Relaxed structures: In0.6875Al0.1875Ga0.125As/InAs0.25P0.75 on InP(001)

Each layer is strained to the substrate's lattice, and an alloy is one quasirandom cell.

A superlattice of the two layers (Al4As30Ga3In41P18), relaxed in r2SCAN:
96
Lattice="8.3226 0 0 0 8.3226 0 0 0 36.0139" pbc="T T T"
In 4.156 4.143 0.732
In 4.141 0.025 0.763
Al 0.008 4.188 0.767
In 0.019 8.303 0.813
As 1.994 4.075 2.228
As 6.334 4.181 2.172
As 6.226 8.305 2.328
As 2.096 0.099 2.401
Ga 2.068 2.147 3.772
In 6.258 2.137 3.78
In 2.078 6.189 3.783
In 6.245 6.184 3.843
As 4.064 2.189 5.233
As 0.101 2.188 5.254
As 0.028 6.147 5.385
As 4.134 6.141 5.381
In 0.04 0.045 6.764
In 4.115 0.046 6.779
Al 0.034 4.128 6.757
Ga 4.118 4.121 6.76
As 6.244 4.134 8.06
As 2.071 4.057 8.181
As 6.252 0.002 8.275
As 2.063 0.101 8.396
Al 2.065 2.14 9.742
In 6.264 2.137 9.749
In 2.065 6.179 9.741
In 6.268 6.165 9.743
As 4.059 2.115 11.154
As 0.11 2.21 11.239
As 4.155 6.227 11.278
As 0.02 6.124 11.365
In 0.039 0.045 12.744
In 4.117 0.052 12.757
Al 0.044 4.122 12.785
In 4.116 4.127 12.806
As 6.348 4.13 14.17
As 6.243 0.023 14.256
As 1.973 4.063 14.328
As 2.073 0.105 14.391
Ga 2.058 2.1 15.83
In 6.261 2.109 15.81
In 2.052 6.23 15.819
In 6.271 6.209 15.751
As 0.088 2.093 17.305
As 4.071 2.114 17.256
As 4.183 6.21 17.311
As 8.3 6.229 17.384
In 4.188 0.009 18.819
In 8.292 0.022 18.892
In 0.014 4.138 18.938
In 4.146 4.153 18.904
P 6.217 0.016 20.364
P 6.228 4.148 20.377
P 2.093 4.167 20.41
As 2.102 8.316 20.39
In 6.235 6.245 21.845
In 2.129 2.115 21.903
In 6.194 2.078 21.861
In 2.086 6.207 21.923
P 4.173 2.085 23.405
As 8.312 2.082 23.391
P 4.18 6.237 23.363
P 8.303 6.237 23.353
In 4.169 4.179 24.86
In 8.314 4.215 24.893
In 4.164 8.305 24.853
In 8.32 8.265 24.887
P 2.09 4.189 26.344
P 6.232 4.187 26.347
P 2.09 8.293 26.342
P 6.233 8.293 26.346
In 2.085 2.077 27.776
In 6.237 2.082 27.768
In 2.09 6.243 27.863
In 6.232 6.236 27.855
As 8.315 2.088 29.333
P 4.168 6.241 29.34
P 8.316 6.231 29.321
As 4.168 2.079 29.353
In 8.277 8.273 30.828
In 4.167 4.214 30.867
In 8.318 4.208 30.864
In 4.206 8.267 30.866
P 2.082 4.189 32.328
P 6.242 4.195 32.345
As 2.063 8.294 32.36
P 6.26 8.281 32.376
In 2.094 2.133 33.816
In 6.229 2.089 33.778
In 2.061 6.186 33.895
In 6.267 6.223 33.897
P 4.172 2.077 35.267
P 4.154 6.25 35.328
As 8.311 2.177 35.37
P 0.015 6.144 35.427
